Relaxed surfaces of Sc28As24Te8Na (P-3m1)

Miller indices refer to the conventional cell with roughly a = 7.8 Å, c = 26.8 Å. A slab's termination, or an adsorbate's site, needn't be the most stable one. Unless it was free, the lattice is the bulk crystal's, which may come from another functional.

A (0001) slab (48 As, 2 Na, 56 Sc and 16 Te atoms), relaxed in r2SCAN+rVV10:
122
Lattice="7.7626 0 0 0 13.4452 0 0 0 41.377" pbc="T T F"
Na 0 13.426 7.477
Te 1.977 1.16 9.449
Te 5.785 1.16 9.449
Te 0 4.519 9.429
Te 3.881 4.524 9.435
Te 1.946 7.823 9.437
Te 5.816 7.823 9.437
Te 3.881 11.174 9.436
Te 0 11.13 9.453
Sc 1.94 3.394 11.246
Sc 5.823 3.394 11.246
Sc 0 13.443 11.233
Sc 3.881 13.418 11.243
Sc 0 6.731 11.26
Sc 3.881 6.728 11.267
Sc 1.958 10.065 11.256
Sc 5.804 10.065 11.256
As 0 2.244 12.819
As 3.881 2.241 12.817
As 1.939 5.609 12.848
As 5.823 5.609 12.848
As 0 8.965 12.84
As 1.936 12.321 12.825
As 5.827 12.321 12.825
As 3.881 8.959 12.853
Sc 1.941 1.122 14.394
Sc 5.822 1.122 14.394
Sc 0 4.48 14.407
Sc 3.881 4.479 14.406
Sc 1.938 7.843 14.416
Sc 5.825 7.843 14.416
Sc 0 11.204 14.404
Sc 3.881 11.207 14.406
As 0 0.002 15.975
As 3.881 0.003 15.975
As 1.941 3.358 15.979
As 5.822 3.358 15.979
As 0 6.72 15.988
As 3.881 6.721 15.986
As 1.941 10.087 15.983
As 5.822 10.087 15.983
Sc 0 2.24 17.547
Sc 3.881 2.24 17.548
Sc 1.94 12.327 17.547
Sc 5.822 12.327 17.547
Sc 1.941 5.6 17.552
Sc 5.822 5.6 17.552
Sc 0 8.964 17.552
Sc 3.881 8.964 17.551
As 1.941 1.121 19.119
As 5.822 1.121 19.119
As 0 4.48 19.12
As 3.881 4.48 19.121
As 1.941 7.843 19.121
As 5.822 7.843 19.121
As 0 11.206 19.119
As 3.881 11.206 19.119
Sc 0 0 20.687
Sc 3.881 0 20.687
Sc 1.941 3.361 20.689
Sc 5.822 3.361 20.689
Sc 0 6.722 20.69
Sc 3.881 6.722 20.69
Sc 1.941 10.084 20.689
Sc 5.822 10.084 20.689
As 0 2.242 22.256
As 3.881 2.242 22.257
As 1.941 5.602 22.258
As 5.822 5.602 22.258
As 0 8.962 22.258
As 3.881 8.962 22.258
As 1.941 12.325 22.256
As 5.822 12.325 22.256
Sc 1.94 1.123 23.825
Sc 5.822 1.123 23.825
Sc 0 4.483 23.829
Sc 3.881 4.483 23.83
Sc 1.941 7.841 23.83
Sc 5.822 7.841 23.83
Sc 0 11.204 23.826
Sc 3.881 11.204 23.825
As 0 0.002 25.391
As 3.881 0.002 25.389
As 1.94 3.364 25.398
As 5.822 3.364 25.398
As 0 6.72 25.402
As 3.881 6.72 25.402
As 1.94 10.081 25.394
As 5.822 10.081 25.394
Sc 0 2.243 26.971
Sc 3.881 2.243 26.97
Sc 1.941 5.601 26.983
Sc 5.822 5.601 26.983
Sc 0 8.961 26.971
Sc 3.881 8.963 26.973
Sc 1.943 12.325 26.961
Sc 5.819 12.325 26.961
As 1.942 1.114 28.53
As 5.821 1.114 28.53
As 0 11.209 28.524
As 3.881 11.203 28.537
As 0 4.482 28.56
As 3.881 4.479 28.558
As 1.945 7.847 28.552
As 5.817 7.847 28.552
Sc 1.942 3.329 30.131
Sc 5.821 3.329 30.131
Sc 0 6.75 30.134
Sc 3.881 6.725 30.144
Sc 1.923 10.103 30.121
Sc 5.84 10.103 30.121
Sc 0 13.44 30.11
Sc 3.881 13.437 30.117
Te 0 2.198 31.942
Te 3.881 2.204 31.948
Te 1.904 5.563 31.928
Te 5.859 5.563 31.928
Te 0 8.994 31.941
Te 3.881 9.038 31.924
Te 1.935 12.345 31.94
Te 5.828 12.345 31.94
Na 3.881 6.742 33.9

A (01-12) slab (48 As, 2 Na, 56 Sc and 16 Te atoms), relaxed in r2SCAN+rVV10 with the first 41 atoms held:
122
Lattice="7.7626 0 0 0 29.6952 0 0 0 27.7168" pbc="T T F"
Sc 0 25.883 11.764
Sc 3.881 25.882 11.763
As 1.941 27.789 12.051
As 5.822 27.789 12.051
Sc 0 0 12.34
Sc 3.881 0 12.34
Na 3.881 14.848 12.34
As 1.941 1.906 12.629
As 5.822 1.906 12.629
Sc 0 3.812 12.917
Sc 3.881 3.813 12.917
As 1.94 5.718 13.207
As 5.822 5.718 13.207
Te 0 17.623 13.444
Sc 0 7.63 13.492
Sc 3.881 7.629 13.49
Te 3.881 17.681 13.468
Sc 1.923 19.76 13.604
Sc 5.84 19.76 13.604
As 1.946 9.534 13.785
As 5.817 9.534 13.785
As 0 21.687 13.9
As 3.881 21.677 13.899
Sc 0 11.443 14.046
Sc 3.881 11.468 14.056
Sc 1.943 23.587 14.184
Sc 5.82 23.587 14.184
Te 1.899 13.569 14.273
Te 5.863 13.569 14.273
As 0 25.498 14.471
As 3.881 25.499 14.472
Sc 1.94 27.404 14.76
Sc 5.822 27.404 14.76
As 0 29.311 15.049
As 3.881 29.311 15.049
Sc 1.941 1.522 15.337
Sc 5.822 1.522 15.337
As 0 3.428 15.626
As 3.881 3.428 15.626
Sc 1.941 5.335 15.915
Sc 5.821 5.335 15.915
Te 3.881 15.732 5.983
Sc 1.99 17.084 7.518
Sc 5.772 17.084 7.518
Te 0 15.021 7.571
As 0 18.929 7.798
As 3.881 18.969 7.914
Sc 1.923 20.726 8.34
Sc 5.839 20.726 8.34
As 3.881 22.625 8.443
As 0 22.633 8.453
Sc 1.944 24.449 8.906
Sc 5.819 24.449 8.906
As 0 26.355 9.001
As 3.881 26.356 8.999
Sc 1.94 28.205 9.452
Sc 5.822 28.205 9.452
As 0 0.419 9.563
As 3.881 0.419 9.564
Sc 1.94 2.275 10.02
Sc 5.822 2.275 10.02
As 0 4.176 10.132
As 3.881 4.176 10.131
Te 1.902 16.133 10.215
Te 5.861 16.133 10.215
Sc 1.942 6.03 10.59
Sc 5.821 6.03 10.59
Sc 0 18.279 10.619
Sc 3.881 18.287 10.58
As 0 7.908 10.697
As 3.881 7.915 10.698
As 1.941 20.198 10.939
As 5.821 20.198 10.939
Sc 1.931 9.757 11.13
Sc 5.832 9.757 11.13
Te 0 11.846 11.096
Te 3.881 11.838 11.073
Sc 0 22.101 11.195
Sc 3.881 22.102 11.192
As 1.941 23.998 11.518
As 5.822 23.998 11.518
As 0 7.224 16.16
As 3.881 7.225 16.161
Sc 1.938 9.14 16.49
Sc 5.825 9.14 16.49
Sc 0 21.469 16.549
Te 1.942 19.37 16.609
Te 5.821 19.37 16.609
Sc 3.881 21.463 16.556
As 0 11.045 16.735
As 3.881 11.034 16.731
As 1.94 23.308 16.979
As 5.822 23.308 16.979
Sc 1.962 12.984 17.101
Sc 5.801 12.984 17.101
Sc 0 25.194 17.088
Sc 3.881 25.193 17.089
Te 0 15.064 17.38
Te 3.881 15.107 17.437
As 1.941 27.046 17.546
As 5.822 27.046 17.546
Sc 0 28.951 17.659
Sc 3.881 28.951 17.658
As 1.941 1.114 18.115
As 5.822 1.114 18.115
Sc 0 3.031 18.229
Sc 3.881 3.031 18.229
As 1.941 4.884 18.679
As 5.822 4.884 18.679
Sc 0 6.803 18.775
Sc 3.881 6.805 18.774
Na 0 17.727 18.925
As 1.94 8.633 19.235
As 5.823 8.633 19.235
Sc 0 10.558 19.342
Sc 3.881 10.556 19.344
As 1.947 12.35 19.838
As 5.816 12.35 19.838
Sc 0 14.242 20.114
Sc 3.881 14.279 20.133
Te 1.907 16.108 21.135
Te 5.855 16.108 21.135

A (01-13) slab (48 As, 2 Na, 56 Sc and 16 Te atoms), relaxed in r2SCAN+rVV10 with the first 61 atoms held:
122
Lattice="7.7626 0 0 -3.8813 33.2832 0 0 0 24.0639" pbc="T T F"
Te 1.899 13.695 10.181
Te 5.863 13.695 10.181
Sc 0 11.563 10.34
Sc 3.881 11.59 10.346
As 1.946 9.638 10.428
As 5.817 9.638 10.428
As 1.94 5.781 10.546
As 5.822 5.781 10.546
Sc 0 7.713 10.482
Sc 3.881 7.711 10.48
Sc 0 3.854 10.604
Sc 3.881 3.854 10.604
Sc 0 0 10.723
Sc 3.881 0 10.723
As 1.941 1.927 10.664
As 5.822 1.927 10.664
Sc 0 29.429 10.842
Sc 3.881 29.429 10.843
As -1.941 31.356 10.783
As 1.941 31.356 10.783
As -1.941 27.502 10.901
As 1.941 27.502 10.901
As -1.936 23.645 11.019
As 1.936 23.645 11.019
Sc 0 25.572 10.966
Sc 3.881 25.571 10.964
Sc 0 21.694 11.101
Sc 3.881 21.72 11.106
Te -1.982 19.588 11.266
Te 1.982 19.588 11.266
Te 0 15.689 12.798
Te 3.881 15.75 12.811
Sc 1.959 13.619 13.039
Sc 5.804 13.619 13.039
As 0 11.68 13.094
As 3.881 11.67 13.095
As 0 7.817 13.219
As 3.881 7.818 13.219
Sc 1.938 9.75 13.157
Sc 5.824 9.75 13.157
As 0 3.964 13.338
As 3.881 3.964 13.338
Sc 1.941 5.891 13.279
Sc 5.821 5.891 13.279
Sc 1.941 2.037 13.397
Sc 5.822 2.037 13.397
Na 0 18.678 13.397
As 0 0.11 13.457
As 3.881 0.11 13.457
Sc -1.941 31.465 13.516
Sc 1.941 31.465 13.516
Sc -1.938 27.607 13.637
Sc 1.938 27.607 13.637
As 0 29.54 13.576
As 3.881 29.539 13.576
As 0 25.677 13.701
As 3.881 25.687 13.7
Sc -1.959 23.738 13.756
Sc 1.959 23.738 13.756
Te 3.881 21.607 13.983
Te 0 21.668 13.997
Te 3.881 18.074 7.33
Te 0 11.408 7.383
Te 3.881 11.419 7.396
As 0 7.476 7.69
As 3.881 7.476 7.686
As 0 3.701 7.799
As 3.881 3.701 7.8
Sc 1.941 9.371 7.778
Sc 5.821 9.371 7.778
Te 0 17.883 7.808
Sc 1.941 5.606 7.916
Sc 5.822 5.606 7.916
As 0 33.181 7.917
As 3.881 33.181 7.918
Sc 1.941 1.807 8.032
Sc 5.822 1.807 8.032
As 0 29.37 8.036
As 3.881 29.37 8.035
Sc -1.941 31.273 8.149
Sc 1.941 31.273 8.149
As 0 25.57 8.152
As 3.881 25.568 8.154
As 0 21.791 8.287
As 3.881 21.8 8.315
Sc -1.941 27.456 8.266
Sc 1.941 27.456 8.266
Sc -1.931 19.87 8.406
Sc 1.931 19.87 8.406
Sc -1.938 23.656 8.386
Sc 1.938 23.656 8.386
Na 3.881 16.302 9.778
Sc 0 11.708 15.73
Sc 3.881 11.708 15.733
Sc 0 15.514 15.652
Sc 3.881 15.55 15.651
As 1.948 13.592 15.831
As 5.814 13.592 15.831
Sc 0 7.886 15.854
Sc 3.881 7.887 15.853
Sc 0 4.057 15.971
Sc 3.881 4.058 15.971
As 1.94 9.783 15.966
As 5.823 9.783 15.966
Sc 0 0.235 16.089
Sc 3.881 0.235 16.089
As 1.941 5.965 16.084
As 5.822 5.965 16.084
Te -1.917 17.573 16.127
Te 1.917 17.573 16.127
As 1.941 2.146 16.202
As 5.822 2.146 16.202
Sc 0 29.717 16.206
Sc 3.881 29.717 16.206
Sc 0 25.95 16.347
Sc 3.881 25.954 16.347
As -1.941 31.623 16.32
As 1.941 31.623 16.32
As -1.94 27.849 16.433
As 1.94 27.849 16.433
Te -1.944 23.912 16.725
Te 1.944 23.912 16.725

A (0001) slab (24 As, 1 Na, 28 Sc and 8 Te atoms), relaxed in r2SCAN+rVV10 with the first 40 atoms held:
61
Lattice="7.7626 0 0 -3.8813 6.7226 0 0 0 39.4023" pbc="T T F"
As 0 2.235 12.842
As 3.881 2.241 12.833
As -1.946 5.605 12.842
As 1.946 5.605 12.842
Sc 1.943 1.122 14.407
Sc 5.82 1.122 14.407
Sc 0 4.482 14.407
Sc 3.881 4.479 14.407
As 0 0 15.981
As 3.881 -0.001 15.982
As -1.94 3.362 15.982
As 1.94 3.362 15.982
Sc 0 2.24 17.55
Sc 3.881 2.241 17.55
Sc -1.941 5.602 17.55
Sc 1.941 5.602 17.55
As 1.941 1.12 19.12
As 5.822 1.12 19.12
As 0 4.482 19.12
As 3.881 4.482 19.12
Sc 0 0 20.689
Sc 3.881 0 20.689
Sc -1.941 3.361 20.689
Sc 1.941 3.361 20.689
As 0 2.241 22.257
As 3.881 2.241 22.257
As -1.941 5.602 22.257
As 1.941 5.602 22.257
Sc 1.94 1.12 23.827
Sc 5.822 1.12 23.827
Sc 0 4.482 23.827
Sc 3.881 4.482 23.827
As 0 0 25.396
As 3.881 0.001 25.395
As -1.941 3.361 25.395
As 1.941 3.361 25.395
Sc 0 2.243 26.97
Sc 3.881 2.241 26.97
Sc -1.938 5.601 26.97
Sc 1.938 5.601 26.97
Na 0 0 7.549
Te 0 4.482 9.445
Te 1.979 1.143 9.47
Te 5.784 1.143 9.47
Te 3.881 4.438 9.47
Sc 0 0 11.255
Sc -1.921 3.373 11.264
Sc 1.921 3.373 11.264
Sc 0 6.7 11.264
As 1.94 1.12 28.541
As 5.822 1.12 28.541
As 0 4.482 28.542
As 3.881 4.482 28.541
Sc 0 0 30.129
Sc 3.881 0 30.129
Sc -1.941 3.361 30.129
Sc 1.941 3.361 30.129
Te 0 2.241 31.956
Te 3.881 2.241 31.956
Te -1.94 5.602 31.956
Te 1.94 5.602 31.956
